Relaxed structures from a DFT study of these cases:
- Hf(NO3)4 adsorbed on bare Co(0001)
- the reaction Hf(NO3)4 → HfN4O12* (with its ring open) on bare Co(0001)

They can include metastable forms and reference structures, such as a clean host or a free molecule. Learned potentials proposed many of the starting structures, and made any amorphous part.

A slab (Co64HfN4O12, net moment 117 μB), relaxed in r2SCAN+rVV10 with the first 32 atoms held:
81
Lattice="9.8533 0 0 -4.9267 8.5332 0 0 0 27.5" pbc="T T F"
Co 0 1.422 6
Co 2.463 1.422 6
Co 4.927 1.422 6
Co 7.39 1.422 6
Co -1.232 3.556 6
Co 1.232 3.556 6
Co 3.695 3.556 6
Co 6.158 3.556 6
Co -2.463 5.689 6
Co 0 5.689 6
Co 2.463 5.689 6
Co 4.927 5.689 6
Co -3.695 7.822 6
Co -1.232 7.822 6
Co 1.232 7.822 6
Co 3.695 7.822 6
Co 1.232 0.711 8.001
Co 3.695 0.711 8.001
Co 6.158 0.711 8.001
Co 8.622 0.711 8.001
Co 0 2.844 8.001
Co 2.463 2.844 8.001
Co 4.927 2.844 8.001
Co 7.39 2.844 8.001
Co -1.232 4.978 8.001
Co 1.232 4.978 8.001
Co 3.695 4.978 8.001
Co 6.158 4.978 8.001
Co -2.463 7.111 8.001
Co 0 7.111 8.001
Co 2.463 7.111 8.001
Co 4.927 7.111 8.001
Co 4.909 1.439 10.033
Co 7.408 1.436 10.042
Co -1.245 3.541 10.024
Co 3.687 3.531 10.048
Co 0.002 5.687 10.041
Co 2.455 5.685 10.015
Co 4.924 5.701 10.003
Co 1.22 7.823 10.012
Co 3.708 7.837 10.044
Co 0.015 1.407 10.114
Co 2.447 1.409 10.089
Co 6.15 3.548 10.099
Co 1.225 3.558 10.059
Co -2.468 5.705 10.052
Co -3.672 7.804 10.134
Co -1.25 7.806 10.113
Co 6.172 0.696 11.891
Co 3.706 4.977 11.91
Co 2.493 7.105 11.897
Co 3.75 0.724 11.975
Co 2.447 2.845 12.033
Co -0.055 2.878 11.989
Co -1.237 4.95 11.961
Co 1.304 4.987 12.01
Co 6.111 5.029 11.969
Co 0.071 7.12 12.003
Co 8.571 0.753 12.098
Co 4.911 2.849 12.061
Co 7.377 2.833 12.085
Co 4.901 7.113 12.055
Co 1.264 0.736 12.196
Co -2.415 7.172 12.281
O 0.117 5.692 13.344
O 4.817 8.479 13.271
O -2.545 5.512 13.353
N 0.623 2.85 13.749
O 1.687 2.091 13.839
N 6.72 2.969 13.882
O 3.758 0.468 14.01
O 5.486 2.74 14.026
N -1.718 7.872 14.01
O 0.297 3.419 14.821
Hf -1.166 5.077 14.812
O 7.306 3.418 14.926
O -1.567 7.203 15.086
O 0.43 5.778 16.222
O -1.431 4.972 16.946
N -0.27 5.5 17.259
O 0.072 5.683 18.377

A slab (Co64HfN4O12, net moment 115.5 μB), relaxed in r2SCAN+rVV10 with the first 32 atoms held:
81
Lattice="9.8533 0 0 -4.9267 8.5332 0 0 0 27.5" pbc="T T F"
Co 0 1.422 6
Co 2.463 1.422 6
Co 4.927 1.422 6
Co 7.39 1.422 6
Co -1.232 3.556 6
Co 1.232 3.556 6
Co 3.695 3.556 6
Co 6.158 3.556 6
Co -2.463 5.689 6
Co 0 5.689 6
Co 2.463 5.689 6
Co 4.927 5.689 6
Co -3.695 7.822 6
Co -1.232 7.822 6
Co 1.232 7.822 6
Co 3.695 7.822 6
Co 1.232 0.711 8.001
Co 3.695 0.711 8.001
Co 6.158 0.711 8.001
Co 8.622 0.711 8.001
Co 0 2.844 8.001
Co 2.463 2.844 8.001
Co 4.927 2.844 8.001
Co 7.39 2.844 8.001
Co -1.232 4.978 8.001
Co 1.232 4.978 8.001
Co 3.695 4.978 8.001
Co 6.158 4.978 8.001
Co -2.463 7.111 8.001
Co 0 7.111 8.001
Co 2.463 7.111 8.001
Co 4.927 7.111 8.001
Co 2.453 1.419 10.049
Co 4.904 1.432 10.038
Co 6.15 3.559 10.029
Co -2.467 5.698 10.031
Co 1.219 7.811 10.045
Co -0.015 1.422 10.077
Co 7.401 1.423 10.052
Co -1.233 3.567 10.054
Co 1.221 3.564 10.051
Co 3.689 3.569 10.054
Co 0.007 5.708 10.09
Co 2.456 5.665 10.08
Co 4.914 5.701 10.092
Co -3.706 7.822 10.055
Co -1.225 7.826 10.084
Co 3.711 7.851 10.093
Co 6.142 0.737 11.897
Co 2.47 2.837 11.949
Co 2.483 7.098 11.923
Co 1.217 0.693 11.979
Co 3.678 0.729 12
Co -0.008 2.839 11.973
Co 4.925 2.863 11.965
Co 7.371 2.865 11.953
Co 1.206 4.93 12.042
Co -1.24 4.996 11.965
Co 6.197 4.966 11.951
Co -2.477 7.109 11.967
Co 8.576 0.761 12.11
Co 3.745 4.96 12.09
Co 0.006 7.148 12.087
Co 4.948 7.083 12.105
O 3.59 6.435 13.409
O 8.191 0.402 14.139
O 1.556 5.008 14.104
O 0.674 7.469 14.11
N 9.303 0.423 14.813
O 4.371 0.596 14.892
O -0.208 3.977 14.928
N 0.668 4.779 15.049
N 0.376 8.394 15.018
Hf 2.571 6.783 15.121
O 4.407 8.004 15.616
O 3.741 5.182 15.965
O 1.228 8.407 15.96
O 0.867 5.526 16.053
N 3.645 5.585 17.208
O 2.941 6.65 17.316
O 4.157 5.016 18.112

A slab (Co64HfN4O12, net moment 115.4 μB), relaxed in r2SCAN+rVV10 with the first 32 atoms held:
81
Lattice="9.8533 0 0 -4.9267 8.5332 0 0 0 27.5" pbc="T T F"
Co 0 1.422 6
Co 2.463 1.422 6
Co 4.927 1.422 6
Co 7.39 1.422 6
Co -1.232 3.556 6
Co 1.232 3.556 6
Co 3.695 3.556 6
Co 6.158 3.556 6
Co -2.463 5.689 6
Co 0 5.689 6
Co 2.463 5.689 6
Co 4.927 5.689 6
Co -3.695 7.822 6
Co -1.232 7.822 6
Co 1.232 7.822 6
Co 3.695 7.822 6
Co 1.232 0.711 8.001
Co 3.695 0.711 8.001
Co 6.158 0.711 8.001
Co 8.622 0.711 8.001
Co 0 2.844 8.001
Co 2.463 2.844 8.001
Co 4.927 2.844 8.001
Co 7.39 2.844 8.001
Co -1.232 4.978 8.001
Co 1.232 4.978 8.001
Co 3.695 4.978 8.001
Co 6.158 4.978 8.001
Co -2.463 7.111 8.001
Co 0 7.111 8.001
Co 2.463 7.111 8.001
Co 4.927 7.111 8.001
Co 2.476 1.439 10.035
Co 4.935 1.411 10.05
Co 6.163 3.565 10.018
Co -0.002 5.678 10.016
Co -3.705 7.807 10.044
Co 1.236 7.834 10.045
Co -0.021 1.435 10.077
Co 7.375 1.42 10.096
Co -1.24 3.549 10.09
Co 1.219 3.53 10.083
Co 3.671 3.582 10.093
Co -2.48 5.696 10.052
Co 2.476 5.683 10.071
Co 4.894 5.701 10.098
Co -1.252 7.815 10.052
Co 3.711 7.844 10.077
Co 1.266 0.727 11.912
Co 3.735 0.686 11.941
Co 4.942 2.858 11.904
Co 1.217 4.981 11.931
Co 0.011 7.082 11.918
Co 2.472 7.126 11.948
Co 7.35 2.877 12.023
Co -1.235 5.031 11.963
Co 6.127 4.97 11.951
Co -2.469 7.078 12.038
Co 6.158 0.7 12.068
Co 8.58 0.712 12.061
Co 2.457 2.826 12.061
Co -0.008 2.851 12.119
Co 4.914 7.122 12.099
Co 3.672 4.98 12.163
O -3.626 7.989 13.433
N -0.727 1.752 13.633
O -1.37 2.947 13.677
O 3.829 0.28 13.928
O 2.588 2.76 14.106
O 3.379 4.81 14.231
O 5.857 1.005 14.345
N 4.712 0.858 14.737
O 0.003 1.575 14.733
Hf 1.874 0.784 14.797
N 2.903 3.845 14.855
O 4.223 1.239 15.809
O 2.696 3.798 16.036
O -2.738 7.634 16.115
O 1.464 0.947 16.946
N -3.076 8.274 17.2
O -3.036 7.797 18.281

A slab (Co64HfN4O12, net moment 115.4 μB), relaxed in r2SCAN+rVV10 with the first 32 atoms held:
81
Lattice="9.8533 0 0 -4.9267 8.5332 0 0 0 27.5" pbc="T T F"
Co 0 1.422 6
Co 2.463 1.422 6
Co 4.927 1.422 6
Co 7.39 1.422 6
Co -1.232 3.556 6
Co 1.232 3.556 6
Co 3.695 3.556 6
Co 6.158 3.556 6
Co -2.463 5.689 6
Co 0 5.689 6
Co 2.463 5.689 6
Co 4.927 5.689 6
Co -3.695 7.822 6
Co -1.232 7.822 6
Co 1.232 7.822 6
Co 3.695 7.822 6
Co 1.232 0.711 8.001
Co 3.695 0.711 8.001
Co 6.158 0.711 8.001
Co 8.622 0.711 8.001
Co 0 2.844 8.001
Co 2.463 2.844 8.001
Co 4.927 2.844 8.001
Co 7.39 2.844 8.001
Co -1.232 4.978 8.001
Co 1.232 4.978 8.001
Co 3.695 4.978 8.001
Co 6.158 4.978 8.001
Co -2.463 7.111 8.001
Co 0 7.111 8.001
Co 2.463 7.111 8.001
Co 4.927 7.111 8.001
Co 3.685 3.556 10.033
Co 6.145 3.565 10.032
Co -2.467 5.685 10.042
Co 3.694 7.811 10.044
Co 0.018 1.438 10.087
Co 2.455 1.416 10.062
Co 4.933 1.417 10.073
Co 7.364 1.413 10.051
Co -1.214 3.557 10.064
Co 1.221 3.557 10.07
Co -0.003 5.699 10.055
Co 2.458 5.703 10.061
Co 4.915 5.698 10.064
Co -3.709 7.833 10.081
Co -1.228 7.823 10.052
Co 1.239 7.841 10.113
Co 8.618 0.723 11.917
Co 7.367 2.872 11.905
Co -2.452 7.092 11.948
Co 1.278 0.696 12.049
Co 3.702 0.71 11.969
Co 2.444 2.852 11.965
Co 4.915 2.864 11.96
Co 3.68 4.933 11.965
Co -1.241 5 11.984
Co 1.225 4.978 11.972
Co 6.151 4.981 11.966
Co 0.005 7.113 11.992
Co 4.952 7.062 12.039
Co 6.143 0.754 12.121
Co -0.045 2.857 12.094
Co 2.442 7.07 12.059
O 3.716 7.887 13.345
O 1.03 0.403 14.092
O 6.633 0.865 14.141
O -0.694 2.368 14.135
N 1.137 8.378 14.729
O 2.786 1.407 14.969
O -1.48 4.242 15.001
Hf 8.827 0.354 15.092
N 1.656 1.034 15.065
N -1.328 3.064 15.078
O 1.943 7.836 15.51
O 4.722 7.055 15.881
O 8.099 2.305 16.001
O 0.897 1.191 16.068
N 4.402 7.292 17.129
O 3.809 8.419 17.269
O 4.643 6.539 18.011

A slab (Co64HfN4O12, net moment 116.9 μB), relaxed in r2SCAN+rVV10 with the first 32 atoms held:
81
Lattice="9.8533 0 0 -4.9267 8.5332 0 0 0 27.5" pbc="T T F"
Co 0 1.422 6
Co 2.463 1.422 6
Co 4.927 1.422 6
Co 7.39 1.422 6
Co -1.232 3.556 6
Co 1.232 3.556 6
Co 3.695 3.556 6
Co 6.158 3.556 6
Co -2.463 5.689 6
Co 0 5.689 6
Co 2.463 5.689 6
Co 4.927 5.689 6
Co -3.695 7.822 6
Co -1.232 7.822 6
Co 1.232 7.822 6
Co 3.695 7.822 6
Co 1.232 0.711 8.001
Co 3.695 0.711 8.001
Co 6.158 0.711 8.001
Co 8.622 0.711 8.001
Co 0 2.844 8.001
Co 2.463 2.844 8.001
Co 4.927 2.844 8.001
Co 7.39 2.844 8.001
Co -1.232 4.978 8.001
Co 1.232 4.978 8.001
Co 3.695 4.978 8.001
Co 6.158 4.978 8.001
Co -2.463 7.111 8.001
Co 0 7.111 8.001
Co 2.463 7.111 8.001
Co 4.927 7.111 8.001
Co 4.92 1.416 10.048
Co 7.373 1.43 10.045
Co 3.673 3.553 9.994
Co 6.164 3.552 10.026
Co -2.444 5.709 10.024
Co 4.915 5.692 10.001
Co 3.683 7.825 10.024
Co 0.02 1.44 10.064
Co 2.442 1.409 10.052
Co -1.236 3.54 10.124
Co 1.202 3.573 10.062
Co -0.003 5.676 10.057
Co 2.441 5.709 10.106
Co -3.685 7.849 10.086
Co -1.225 7.82 10.079
Co 1.261 7.831 10.113
Co 2.447 2.857 11.928
Co 4.889 2.886 11.9
Co 3.718 4.926 11.918
Co 6.153 4.981 11.901
Co 4.957 7.052 11.929
Co 3.674 0.788 12.043
Co 8.638 0.76 11.951
Co -1.26 5 12.017
Co -2.48 7.09 12.034
Co 0.016 7.076 12.023
Co 6.093 0.726 12.095
Co 0.028 2.845 12.117
Co 7.314 2.882 12.08
Co 1.233 4.964 12.074
Co 1.259 0.743 12.15
Co 2.484 7.031 12.187
O -0.162 8.454 13.225
O 3.924 7.856 13.259
O 7.342 1.466 13.407
N -0.595 3.293 13.873
O -1.231 4.394 13.945
N -3.509 8.488 13.946
N 1.924 6.582 14.011
O -2.767 7.47 14.007
O 1.276 5.524 14.157
Hf 8.432 0.535 14.836
O -0.659 2.577 14.92
O 0.712 0.151 14.989
O 2.212 7.234 15.06
O 6.834 1.219 16.198
O 8.646 0.364 16.988
N 7.48 0.884 17.263
O 7.076 1.032 18.365

A slab (Co64HfN4O12, net moment 115.3 μB), relaxed in r2SCAN+rVV10 with the first 32 atoms held:
81
Lattice="9.8533 0 0 -4.9267 8.5332 0 0 0 27.5" pbc="T T F"
Co 0 1.422 6
Co 2.463 1.422 6
Co 4.927 1.422 6
Co 7.39 1.422 6
Co -1.232 3.556 6
Co 1.232 3.556 6
Co 3.695 3.556 6
Co 6.158 3.556 6
Co -2.463 5.689 6
Co 0 5.689 6
Co 2.463 5.689 6
Co 4.927 5.689 6
Co -3.695 7.822 6
Co -1.232 7.822 6
Co 1.232 7.822 6
Co 3.695 7.822 6
Co 1.232 0.711 8.001
Co 3.695 0.711 8.001
Co 6.158 0.711 8.001
Co 8.622 0.711 8.001
Co 0 2.844 8.001
Co 2.463 2.844 8.001
Co 4.927 2.844 8.001
Co 7.39 2.844 8.001
Co -1.232 4.978 8.001
Co 1.232 4.978 8.001
Co 3.695 4.978 8.001
Co 6.158 4.978 8.001
Co -2.463 7.111 8.001
Co 0 7.111 8.001
Co 2.463 7.111 8.001
Co 4.927 7.111 8.001
Co 7.389 1.425 10.046
Co 6.153 3.549 10.034
Co 3.694 3.572 10.026
Co -0.015 5.696 10.042
Co 4.922 5.692 10.027
Co -0.01 1.425 10.061
Co 2.475 1.424 10.062
Co 4.906 1.417 10.066
Co -1.228 3.547 10.077
Co 1.204 3.552 10.052
Co -2.463 5.7 10.066
Co 2.446 5.721 10.08
Co -3.697 7.813 10.057
Co -1.249 7.837 10.1
Co 1.241 7.815 10.071
Co 3.679 7.826 10.115
Co 2.47 2.91 11.904
Co 3.674 4.982 11.941
Co 6.167 4.954 11.938
Co 1.256 0.688 11.95
Co 6.122 0.728 11.956
Co 4.915 2.854 11.974
Co 7.354 2.858 11.958
Co -1.215 4.954 11.968
Co 1.213 4.987 11.964
Co 4.945 7.042 11.958
Co -0.007 7.117 11.971
Co 3.682 0.734 12.112
Co 8.557 0.74 12.05
Co 0.011 2.852 12.108
Co -2.457 7.071 12.067
Co 2.418 7.143 12.208
O 0.081 1.285 13.4
O 4.561 7.059 13.891
N 3.275 7.564 13.863
O 2.749 0.986 14.026
O -2.849 7.039 14.329
O 3.542 2.942 14.665
N 2.718 2.075 14.774
O 3.173 8.444 14.755
Hf 0.685 0.123 14.978
O -0.934 6.596 15.319
N -1.969 7.183 15.307
O 1.721 2.102 15.544
O -2.363 8.02 16.172
O 4.891 7.197 16.527
O -0.039 0.779 16.886
N 4.594 8.126 17.356
O 4.11 7.957 18.423

A slab (Co64HfN4O12, net moment 115.9 μB), relaxed in r2SCAN+rVV10 with the first 32 atoms held:
81
Lattice="9.8533 0 0 -4.9267 8.5332 0 0 0 27.5" pbc="T T F"
Co 0 1.422 6
Co 2.463 1.422 6
Co 4.927 1.422 6
Co 7.39 1.422 6
Co -1.232 3.556 6
Co 1.232 3.556 6
Co 3.695 3.556 6
Co 6.158 3.556 6
Co -2.463 5.689 6
Co 0 5.689 6
Co 2.463 5.689 6
Co 4.927 5.689 6
Co -3.695 7.822 6
Co -1.232 7.822 6
Co 1.232 7.822 6
Co 3.695 7.822 6
Co 1.232 0.711 8.001
Co 3.695 0.711 8.001
Co 6.158 0.711 8.001
Co 8.622 0.711 8.001
Co 0 2.844 8.001
Co 2.463 2.844 8.001
Co 4.927 2.844 8.001
Co 7.39 2.844 8.001
Co -1.232 4.978 8.001
Co 1.232 4.978 8.001
Co 3.695 4.978 8.001
Co 6.158 4.978 8.001
Co -2.463 7.111 8.001
Co 0 7.111 8.001
Co 2.463 7.111 8.001
Co 4.927 7.111 8.001
Co 0.009 1.425 10.016
Co 7.394 1.423 10.009
Co 1.239 3.544 10.035
Co 6.144 3.555 10.03
Co 2.48 1.439 10.123
Co 4.909 1.415 10.055
Co -1.23 3.576 10.066
Co 3.66 3.577 10.103
Co -2.453 5.689 10.059
Co -0.033 5.692 10.074
Co 2.487 5.696 10.076
Co 4.919 5.704 10.088
Co -3.7 7.81 10.053
Co -1.23 7.843 10.052
Co 1.233 7.816 10.058
Co 3.716 7.812 10.059
Co 1.214 0.682 11.936
Co 6.185 0.749 11.924
Co 8.611 0.706 11.927
Co 7.383 2.829 11.942
Co 4.937 2.851 11.941
Co 1.225 5.005 11.932
Co 6.173 4.96 11.945
Co -0.056 2.791 11.972
Co -2.436 7.126 11.965
Co 0.029 7.12 12.033
Co 2.441 7.151 12.039
Co 3.739 0.689 12.102
Co -1.298 4.972 12.089
Co 3.752 5.001 12.079
Co 4.938 7.113 12.107
Co 2.494 2.815 12.21
O 1.003 3.575 13.301
O 1.265 6.419 13.392
N 3.109 2.337 13.993
O 3.784 1.267 14.098
O 3.511 5.324 14.102
O 4.79 7.037 14.082
O -0.847 5.036 14.221
Hf 1.405 4.861 14.763
N 4.093 6.308 14.78
O -2.032 6.776 14.856
O 2.788 2.918 15.049
N -1.049 6.1 14.963
O -0.078 6.334 15.739
O 0.494 3.717 16.402
O 2.207 4.972 16.789
N 1.341 4.14 17.286
O 1.33 3.808 18.422

A slab (Co64HfN4O12, net moment 115.6 μB), relaxed in r2SCAN+rVV10 with the first 32 atoms held:
81
Lattice="9.8533 0 0 -4.9267 8.5332 0 0 0 27.5" pbc="T T F"
Co 0 1.422 6
Co 2.463 1.422 6
Co 4.927 1.422 6
Co 7.39 1.422 6
Co -1.232 3.556 6
Co 1.232 3.556 6
Co 3.695 3.556 6
Co 6.158 3.556 6
Co -2.463 5.689 6
Co 0 5.689 6
Co 2.463 5.689 6
Co 4.927 5.689 6
Co -3.695 7.822 6
Co -1.232 7.822 6
Co 1.232 7.822 6
Co 3.695 7.822 6
Co 1.232 0.711 8.001
Co 3.695 0.711 8.001
Co 6.158 0.711 8.001
Co 8.622 0.711 8.001
Co 0 2.844 8.001
Co 2.463 2.844 8.001
Co 4.927 2.844 8.001
Co 7.39 2.844 8.001
Co -1.232 4.978 8.001
Co 1.232 4.978 8.001
Co 3.695 4.978 8.001
Co 6.158 4.978 8.001
Co -2.463 7.111 8.001
Co 0 7.111 8.001
Co 2.463 7.111 8.001
Co 4.927 7.111 8.001
Co 7.398 1.428 10.049
Co 1.234 3.553 10.026
Co 2.463 5.688 10.005
Co 4.933 5.699 10.032
Co -3.686 7.812 10.032
Co 1.217 7.81 10.02
Co -0.032 1.417 10.069
Co 2.475 1.428 10.063
Co 4.926 1.441 10.065
Co 3.712 3.545 10.054
Co 6.141 3.55 10.077
Co -1.236 3.572 10.069
Co -2.464 5.689 10.113
Co -0.038 5.686 10.079
Co -1.232 7.849 10.082
Co 3.706 7.834 10.072
Co 6.165 0.667 11.921
Co 1.246 5.004 11.912
Co 3.68 4.986 11.92
Co 2.457 7.089 11.937
Co 1.232 0.732 11.953
Co 3.737 0.739 12.035
Co 7.437 2.807 12.031
Co 0.022 2.858 11.978
Co 2.419 2.891 12.012
Co 6.086 4.981 12.033
Co 4.927 7.091 12.015
Co 8.558 0.683 12.078
Co 4.89 2.805 12.099
Co -2.396 7.118 12.089
Co 0.013 7.083 12.063
Co -1.202 4.977 12.269
O 7.204 4.176 13.238
O 1.197 2.213 13.404
N -1.13 6.526 13.411
O -3.707 7.805 13.392
O 3.438 0.956 14.062
O 4.712 2.679 14.078
O 8.964 0.633 14.235
O -1.176 6.593 14.61
Hf 1.313 0.702 14.744
N 4.016 1.939 14.761
N 8.613 1.527 15.142
O 7.503 1.927 15.256
O -0.243 1.889 15.85
O -4.315 7.761 16.269
O 2.317 0.497 16.646
N -3.402 8.096 17.111
O -3.272 7.619 18.186

A slab (Co64HfN4O12, net moment 115.4 μB), relaxed in r2SCAN+rVV10 with the first 32 atoms held:
81
Lattice="9.8533 0 0 -4.9267 8.5332 0 0 0 27.5" pbc="T T F"
Co 0 1.422 6
Co 2.463 1.422 6
Co 4.927 1.422 6
Co 7.39 1.422 6
Co -1.232 3.556 6
Co 1.232 3.556 6
Co 3.695 3.556 6
Co 6.158 3.556 6
Co -2.463 5.689 6
Co 0 5.689 6
Co 2.463 5.689 6
Co 4.927 5.689 6
Co -3.695 7.822 6
Co -1.232 7.822 6
Co 1.232 7.822 6
Co 3.695 7.822 6
Co 1.232 0.711 8.001
Co 3.695 0.711 8.001
Co 6.158 0.711 8.001
Co 8.622 0.711 8.001
Co 0 2.844 8.001
Co 2.463 2.844 8.001
Co 4.927 2.844 8.001
Co 7.39 2.844 8.001
Co -1.232 4.978 8.001
Co 1.232 4.978 8.001
Co 3.695 4.978 8.001
Co 6.158 4.978 8.001
Co -2.463 7.111 8.001
Co 0 7.111 8.001
Co 2.463 7.111 8.001
Co 4.927 7.111 8.001
Co 3.698 3.554 10.045
Co -2.473 5.701 10.038
Co -0.003 5.69 10.032
Co 4.923 5.702 10.017
Co -1.242 7.824 10.033
Co 0.012 1.432 10.074
Co 2.434 1.418 10.066
Co 4.927 1.445 10.066
Co 7.376 1.446 10.065
Co -1.236 3.538 10.068
Co 6.143 3.547 10.085
Co 1.213 3.569 10.051
Co 2.445 5.709 10.057
Co -3.704 7.83 10.133
Co 1.238 7.83 10.06
Co 3.697 7.801 10.074
Co 3.728 0.735 11.927
Co 8.607 0.72 11.904
Co 2.451 2.857 11.93
Co -1.23 4.987 11.939
Co 3.675 5.008 11.933
Co 6.152 5.013 11.93
Co -0.006 7.087 11.929
Co 6.142 0.656 12.015
Co 7.363 2.912 12.036
Co 1.235 4.987 11.98
Co -2.377 7.102 12.044
Co 0.014 2.83 12.058
Co 4.886 2.877 12.082
Co 4.913 7.046 12.061
Co 2.447 7.12 12.144
Co 1.27 0.703 12.191
O 7.474 0.132 13.402
N -4.342 7.892 13.674
O -3.002 8.05 13.704
O -0.136 2.354 14.078
O 7.172 2.671 14.126
O 4.962 2.716 14.177
N 6.026 2.402 14.7
O 4.974 8.274 14.817
Hf 8.225 0.879 15.104
N -0.06 3.147 15.133
O 0.506 4.194 15.115
O 6.13 1.629 15.697
O 2.338 7.576 15.864
O -0.68 2.65 16.13
N 2.712 7.768 17.083
O 8.316 0.339 17.211
O 2.477 7.033 17.981

A slab (Co64HfN4O12, net moment 115.4 μB), relaxed in r2SCAN+rVV10 with the first 32 atoms held:
81
Lattice="9.8533 0 0 -4.9267 8.5332 0 0 0 27.5" pbc="T T F"
Co 0 1.422 6
Co 2.463 1.422 6
Co 4.927 1.422 6
Co 7.39 1.422 6
Co -1.232 3.556 6
Co 1.232 3.556 6
Co 3.695 3.556 6
Co 6.158 3.556 6
Co -2.463 5.689 6
Co 0 5.689 6
Co 2.463 5.689 6
Co 4.927 5.689 6
Co -3.695 7.822 6
Co -1.232 7.822 6
Co 1.232 7.822 6
Co 3.695 7.822 6
Co 1.232 0.711 8.001
Co 3.695 0.711 8.001
Co 6.158 0.711 8.001
Co 8.622 0.711 8.001
Co 0 2.844 8.001
Co 2.463 2.844 8.001
Co 4.927 2.844 8.001
Co 7.39 2.844 8.001
Co -1.232 4.978 8.001
Co 1.232 4.978 8.001
Co 3.695 4.978 8.001
Co 6.158 4.978 8.001
Co -2.463 7.111 8.001
Co 0 7.111 8.001
Co 2.463 7.111 8.001
Co 4.927 7.111 8.001
Co 2.457 1.425 10.016
Co 4.925 1.42 10.05
Co -1.242 3.56 10.049
Co 3.706 3.557 10.032
Co 6.157 3.555 10.036
Co 4.923 5.705 10.046
Co 1.22 7.826 10.04
Co -0.018 1.438 10.095
Co 7.397 1.408 10.066
Co 1.216 3.578 10.089
Co -2.478 5.721 10.069
Co 0.011 5.689 10.072
Co 2.446 5.681 10.061
Co -3.698 7.837 10.115
Co -1.258 7.819 10.079
Co 3.705 7.832 10.08
Co 2.495 2.842 11.921
Co -1.26 5.006 11.939
Co 3.697 4.961 11.946
Co 2.452 7.113 11.939
Co 3.709 0.717 11.966
Co 6.152 0.693 11.977
Co 1.263 0.804 11.994
Co 4.927 2.832 11.971
Co 7.381 2.819 11.955
Co -0.022 2.905 12.012
Co 6.156 4.916 11.951
Co 4.905 7.017 12.05
Co -0.022 7.123 11.97
Co 8.617 0.684 12.09
Co 1.251 5.005 12.126
Co -2.464 7.091 12.142
O -3.824 7.398 13.653
N 0.84 0.24 13.854
O 9.231 0.358 14.009
O -0.064 3.079 14.062
O 1.378 4.74 14.218
N 0.787 3.809 14.747
O 7.343 1.879 14.943
O 1.294 0.664 15.062
Hf -0.447 1.602 15.688
N 7.078 2.896 15.706
O 6.049 3.488 15.673
O 0.938 3.418 15.934
O -1.785 3.203 16.476
O 8.441 0.171 17.002
O 0.278 1.294 17.722
N 9.247 0.391 18.001
O 4.25 8.36 19.038
